Relaxed structures: P6/mmm ZrB2(11-20) on P2/c Lu2WO6(100)

3 cells of ZrB2(11-20) on 1 of Lu2WO6(100), with [1-100] along [010]; the film is strained by +4.4% and −5.0% in the plane and −0.6% along its normal. The learned potential PET-MAD placed the film on the substrate, for up to three pairs of terminations. DFT then relaxed up to 6 Å on each side of the interface, with the rest of the substrate held and the rest of the film rigid, and the same atoms of each slab alone.

The interface (48 B, 24 Lu, 72 O, 12 W and 24 Zr atoms), relaxed in r2SCAN+rVV10:
180
Lattice="5.2086 0 0 0 11.1055 0 0 0 48" pbc="T T F"
O 4.794 1.45 6.784
O 4.37 4.449 7.029
Lu 0.748 3.287 7.147
O 1.747 5.357 7.611
O 2.905 10.811 7.605
W 3.883 1.038 8.267
O 2.578 2.432 8.34
O 2.698 7.945 8.557
W 1.388 6.66 8.785
O 0.241 8.171 8.843
Lu 3.655 4.357 8.937
O 5.128 2.796 9.047
Lu 1.645 9.888 9.119
O 0.024 0.209 9.254
O 5.152 5.829 9.673
O 2.737 0.485 10.102
O 2.481 6.039 10.17
Lu 4.029 7.631 10.509
Lu 1.265 2.019 10.555
O 2.819 3.528 10.989
O 2.414 9.063 10.982
O 5.097 9.324 11.552
O 0.186 3.718 11.701
Lu 3.556 10.86 11.979
O 5.027 1.335 12.051
Lu 1.634 5.259 12.054
O 0.186 6.939 12.093
W 3.932 3.013 12.582
W 1.277 8.565 12.582
O 2.504 1.693 12.655
O 2.705 7.246 12.655
O 3.386 4.669 13.23
O 1.823 10.222 13.23
O 0.727 5.125 14.065
O 4.481 10.677 14.065
Lu 0.957 1.065 14.173
Lu 4.252 6.618 14.173
O 4.481 2.559 14.28
O 0.727 8.112 14.28
O 1.823 3.015 15.116
O 3.386 8.568 15.116
O 2.504 0.438 15.691
O 2.705 5.991 15.691
W 1.277 4.671 15.764
W 3.932 10.224 15.764
O 5.023 0.779 16.259
Lu 3.568 2.396 16.317
O 0.185 6.331 16.259
Lu 1.641 7.948 16.317
O 5.043 3.934 16.705
O 0.165 9.486 16.705
O 2.411 4.149 17.344
O 2.797 9.702 17.344
Lu 1.242 0.105 17.774
Lu 3.966 5.658 17.774
O 2.797 1.613 18.205
O 2.411 7.166 18.205
O 0.165 1.829 18.843
O 5.043 7.382 18.843
Lu 1.641 3.367 19.231
Lu 3.568 8.92 19.231
O 0.185 4.984 19.29
O 5.023 10.537 19.29
W 3.932 1.091 19.784
W 1.277 6.644 19.784
O 2.705 5.325 19.857
O 2.504 10.878 19.857
O 3.386 2.748 20.432
O 1.823 8.301 20.432
O 0.727 3.204 21.268
O 4.481 8.757 21.268
Lu 4.252 4.697 21.375
Lu 0.957 10.25 21.375
O 4.481 0.638 21.483
O 0.727 6.191 21.483
O 1.823 1.094 22.319
O 3.386 6.647 22.319
O 2.696 4.064 22.921
O 2.487 9.592 22.896
W 1.264 2.743 22.966
W 3.918 8.303 22.962
Lu 3.555 0.463 23.491
O 0.159 4.427 23.493
Lu 1.634 6.028 23.496
O 5.011 9.951 23.469
O 5.016 2.015 23.879
O 0.122 7.536 23.945
O 2.748 7.719 24.546
O 2.397 2.199 24.572
Lu 3.942 3.704 24.968
Lu 1.169 9.22 25.037
O 2.752 10.782 25.347
O 2.334 5.21 25.439
O 0.185 10.932 26.125
O 4.926 5.4 26.297
Lu 1.643 1.338 26.417
Lu 3.439 6.985 26.445
O 0.153 2.92 26.467
O 4.899 8.526 26.546
W 3.824 10.088 26.831
O 2.411 8.883 26.945
W 1.258 4.637 26.985
O 2.629 3.258 27.152
O 3.332 0.639 27.625
O 2.034 6.121 27.865
Lu 4.291 2.527 28.37
O 0.628 4.152 28.797
O 0.806 1.139 28.856
Zr 1.896 10.261 29.933
Zr 1.916 6.615 29.96
Zr 1.815 2.76 30.141
B 0 4.599 30.112
B 3.64 8.403 30.114
B 0.049 0.949 30.154
B 3.552 4.536 30.194
B 0.112 8.393 30.157
B 3.593 1.021 30.299
B 0.985 4.669 31.624
Zr 4.466 6.514 31.583
B 1.014 8.377 31.641
B 2.725 8.38 31.636
Zr 4.464 10.211 31.627
B 0.988 0.942 31.683
B 2.711 0.936 31.726
Zr 4.445 2.804 31.733
B 2.706 4.672 31.669
B 0.109 4.672 33.232
Zr 1.855 6.521 33.236
B 0.123 8.358 33.241
B 3.598 8.359 33.232
Zr 1.855 10.195 33.248
B 0.113 0.939 33.26
B 3.582 0.933 33.296
Zr 1.854 2.812 33.283
B 3.58 4.678 33.266
B 0.985 0.944 34.834
B 2.72 0.943 34.843
Zr 4.458 2.809 34.849
B 0.985 4.669 34.823
B 2.72 4.67 34.83
Zr 4.459 6.511 34.824
B 0.988 8.357 34.824
B 2.724 8.357 34.818
Zr 4.459 10.201 34.837
B 0.116 0.955 36.407
B 3.589 0.955 36.407
Zr 1.853 2.806 36.407
B 0.116 4.657 36.407
B 3.589 4.657 36.407
Zr 1.853 6.508 36.407
B 0.116 8.358 36.407
B 3.589 8.358 36.407
Zr 1.853 10.209 36.407
B 0.983 0.954 37.965
B 2.721 0.954 37.964
Zr 4.457 2.805 37.983
B 0.983 4.656 37.965
B 2.721 4.656 37.964
Zr 4.457 6.507 37.983
B 0.983 8.358 37.965
B 2.721 8.358 37.964
Zr 4.457 10.209 37.983
B 0.111 0.954 39.542
B 3.595 0.953 39.543
Zr 1.853 2.804 39.549
B 0.111 4.656 39.542
B 3.595 4.654 39.543
Zr 1.853 6.506 39.549
B 0.111 8.358 39.542
B 3.595 8.356 39.543
Zr 1.853 10.208 39.549
B 1.023 0.952 41.017
B 2.682 0.955 41.017
B 1.023 4.654 41.017
B 2.682 4.657 41.017
B 1.023 8.355 41.017
B 2.682 8.358 41.017
Zr 4.457 2.804 41.165
Zr 4.457 6.506 41.165
Zr 4.457 10.208 41.165

The strained slab of P6/mmm ZrB2(11-20) alone (48 B and 24 Zr atoms), relaxed in r2SCAN+rVV10:
72
Lattice="5.2086 0 0 0 11.1055 0 0 0 25.6" pbc="T T F"
Zr 1.801 2.73 7.23
Zr 1.801 6.432 7.23
Zr 1.801 10.134 7.23
B 0.015 0.879 7.375
B 3.586 0.879 7.376
B 0.015 4.581 7.375
B 3.586 4.581 7.376
B 0.015 8.283 7.375
B 3.586 8.283 7.376
B 0.947 0.879 8.838
B 2.654 0.879 8.838
Zr 4.405 2.73 8.828
B 0.947 4.581 8.838
B 2.654 4.581 8.838
Zr 4.405 6.432 8.828
B 0.947 8.283 8.838
B 2.654 8.283 8.838
Zr 4.405 10.134 8.828
B 0.064 0.879 10.432
B 3.538 0.879 10.432
Zr 1.801 2.73 10.435
B 0.064 4.581 10.432
B 3.538 4.581 10.432
Zr 1.801 6.432 10.435
B 0.064 8.283 10.432
B 3.538 8.283 10.432
Zr 1.801 10.134 10.435
B 0.933 0.879 12.006
B 2.668 0.879 12.005
Zr 4.405 2.73 12.018
B 0.933 4.581 12.006
B 2.668 4.581 12.005
Zr 4.405 6.432 12.018
B 0.933 8.283 12.006
B 2.668 8.283 12.005
Zr 4.405 10.134 12.018
B 0.065 0.879 13.583
B 3.537 0.879 13.583
Zr 1.801 2.73 13.583
B 0.065 4.581 13.583
B 3.537 4.581 13.583
Zr 1.801 6.432 13.583
B 0.065 8.283 13.583
B 3.537 8.283 13.583
Zr 1.801 10.134 13.583
B 0.931 0.879 15.141
B 2.669 0.878 15.14
B 0.931 4.58 15.141
B 2.669 4.58 15.14
B 0.931 8.282 15.141
B 2.669 8.282 15.14
Zr 4.405 2.73 15.159
Zr 4.405 6.432 15.159
Zr 4.405 10.133 15.159
B 0.059 0.879 16.718
B 3.543 0.877 16.72
Zr 1.801 2.729 16.726
B 0.059 4.58 16.718
B 3.543 4.579 16.72
Zr 1.801 6.431 16.726
B 0.059 8.282 16.718
B 3.543 8.281 16.72
Zr 1.801 10.132 16.726
B 0.971 0.876 18.194
B 2.63 0.879 18.193
B 0.971 4.578 18.194
B 2.63 4.581 18.193
B 0.971 8.28 18.194
B 2.63 8.283 18.193
Zr 4.405 2.729 18.341
Zr 4.405 6.431 18.341
Zr 4.405 10.133 18.341

The interface (48 B, 24 Lu, 72 O, 12 W and 24 Zr atoms), relaxed in r2SCAN+rVV10:
180
Lattice="5.2086 0 0 0 11.1055 0 0 0 48" pbc="T T F"
O 0.632 6.899 6.74
O 4.827 1.663 6.773
Lu 1.063 3.224 7.356
O 3.104 10.812 7.566
O 2.074 5.017 7.79
W 4.008 1.035 8.275
O 2.671 2.423 8.335
W 1.251 6.793 8.33
O 2.708 7.952 8.42
O 5.172 2.927 9.043
O 0.293 8.325 9.071
Lu 1.792 9.831 9.1
O 0.232 0.312 9.177
Lu 3.547 4.454 9.283
O 5.096 5.864 9.319
O 2.907 0.546 10.055
O 2.461 6.074 10.191
Lu 4.005 7.578 10.47
Lu 1.265 1.981 10.606
O 2.772 3.5 11.019
O 2.453 9.113 10.998
O 5.092 9.329 11.626
O 0.137 3.743 11.651
Lu 1.642 5.328 12.01
Lu 3.568 10.828 12.02
O 5.039 1.336 12.07
O 0.17 6.928 12.083
W 3.932 3.013 12.596
W 1.277 8.565 12.596
O 2.504 1.693 12.669
O 2.705 7.246 12.669
O 3.386 4.669 13.244
O 1.823 10.222 13.244
O 0.727 5.125 14.08
O 4.481 10.677 14.08
Lu 0.957 1.065 14.187
Lu 4.252 6.618 14.187
O 4.481 2.559 14.295
O 0.727 8.112 14.295
O 1.823 3.015 15.13
O 3.386 8.568 15.13
O 2.504 0.438 15.705
O 2.705 5.991 15.705
W 1.277 4.671 15.778
W 3.932 10.224 15.778
O 5.023 0.779 16.273
Lu 3.568 2.396 16.331
O 0.185 6.331 16.273
Lu 1.641 7.948 16.331
O 5.043 3.934 16.72
O 0.165 9.486 16.72
O 2.411 4.149 17.358
O 2.797 9.702 17.358
Lu 1.242 0.105 17.788
Lu 3.966 5.658 17.788
O 2.797 1.613 18.219
O 2.411 7.166 18.219
O 0.165 1.829 18.857
O 5.043 7.382 18.857
Lu 1.641 3.367 19.245
Lu 3.568 8.92 19.245
O 0.185 4.984 19.304
O 5.023 10.537 19.304
W 3.932 1.091 19.798
W 1.277 6.644 19.798
O 2.705 5.325 19.872
O 2.504 10.878 19.872
O 3.386 2.748 20.446
O 1.823 8.301 20.446
O 0.727 3.204 21.282
O 4.481 8.757 21.282
Lu 4.252 4.697 21.39
Lu 0.957 10.25 21.39
O 4.481 0.638 21.497
O 0.727 6.191 21.497
O 1.823 1.094 22.333
O 3.386 6.647 22.333
O 2.678 4.095 22.939
O 2.496 9.586 22.93
W 1.273 2.732 22.966
W 3.923 8.292 22.955
O 5.038 9.93 23.342
O 0.138 4.504 23.482
Lu 1.619 6.043 23.538
Lu 3.642 0.442 23.655
O 4.95 2.143 23.793
O 0.141 7.554 23.894
O 2.348 2.251 24.65
O 2.756 7.725 24.679
Lu 3.91 3.805 24.904
Lu 1.198 9.336 24.855
O 2.703 10.743 25.433
O 5.187 0.123 25.471
O 2.137 5.093 25.526
O 5.016 8.734 26.34
O 4.726 5.542 26.354
Lu 1.503 1.334 26.451
O 5.159 3.039 26.531
Lu 3.472 7.312 26.639
W 4.157 10.439 26.917
W 1.072 4.789 27.055
O 3.382 0.941 27.489
O 2.881 9.255 27.513
O 2.17 3.312 27.589
O 1.864 6.313 27.857
O 0.479 10.832 27.929
Lu 4.026 2.792 28.446
O 0.265 4.523 28.895
Zr 1.376 10.449 29.884
Zr 1.511 6.738 30.014
Zr 1.446 2.997 30.191
B 4.807 4.838 30.2
B 4.87 8.558 30.242
B 3.175 1.209 30.311
B 4.879 1.25 30.281
B 3.157 4.797 30.297
B 3.214 8.561 30.27
B 0.568 4.867 31.72
Zr 4.041 6.704 31.701
B 0.578 8.568 31.717
B 2.283 8.57 31.723
Zr 4.029 10.428 31.696
B 0.57 1.146 31.765
B 2.288 1.139 31.783
Zr 4.026 3.01 31.804
B 2.289 4.867 31.76
B 4.899 4.873 33.32
Zr 1.432 6.719 33.323
B 3.167 8.567 33.322
B 4.901 8.565 33.32
Zr 1.427 10.409 33.319
B 3.161 1.136 33.357
B 4.898 1.143 33.35
Zr 1.428 3.009 33.361
B 3.159 4.873 33.356
B 0.559 1.147 34.918
B 2.296 1.148 34.917
Zr 4.034 3.012 34.934
B 0.562 4.869 34.906
B 2.297 4.869 34.915
Zr 4.033 6.711 34.916
B 0.56 8.562 34.902
B 2.297 8.563 34.902
Zr 4.032 10.408 34.917
B 3.164 1.158 36.489
B 4.9 1.158 36.489
Zr 1.428 3.009 36.489
B 3.164 4.86 36.489
B 4.9 4.86 36.489
Zr 1.428 6.711 36.489
B 3.164 8.562 36.489
B 4.9 8.562 36.489
Zr 1.428 10.412 36.489
B 0.559 1.157 38.047
B 2.296 1.157 38.046
B 0.559 4.859 38.047
B 2.296 4.859 38.046
B 0.559 8.561 38.047
B 2.296 8.56 38.046
Zr 4.032 3.008 38.065
Zr 4.032 6.71 38.065
Zr 4.032 10.412 38.065
B 3.17 1.156 39.626
B 4.895 1.157 39.624
Zr 1.428 3.007 39.632
B 3.17 4.857 39.626
B 4.895 4.859 39.624
Zr 1.428 6.709 39.632
B 3.17 8.559 39.626
B 4.895 8.561 39.624
Zr 1.428 10.411 39.632
B 0.599 1.155 41.1
B 2.257 1.158 41.099
B 0.599 4.856 41.1
B 2.257 4.86 41.099
B 0.599 8.558 41.1
B 2.257 8.561 41.099
Zr 4.032 3.007 41.247
Zr 4.032 6.709 41.247
Zr 4.032 10.411 41.247
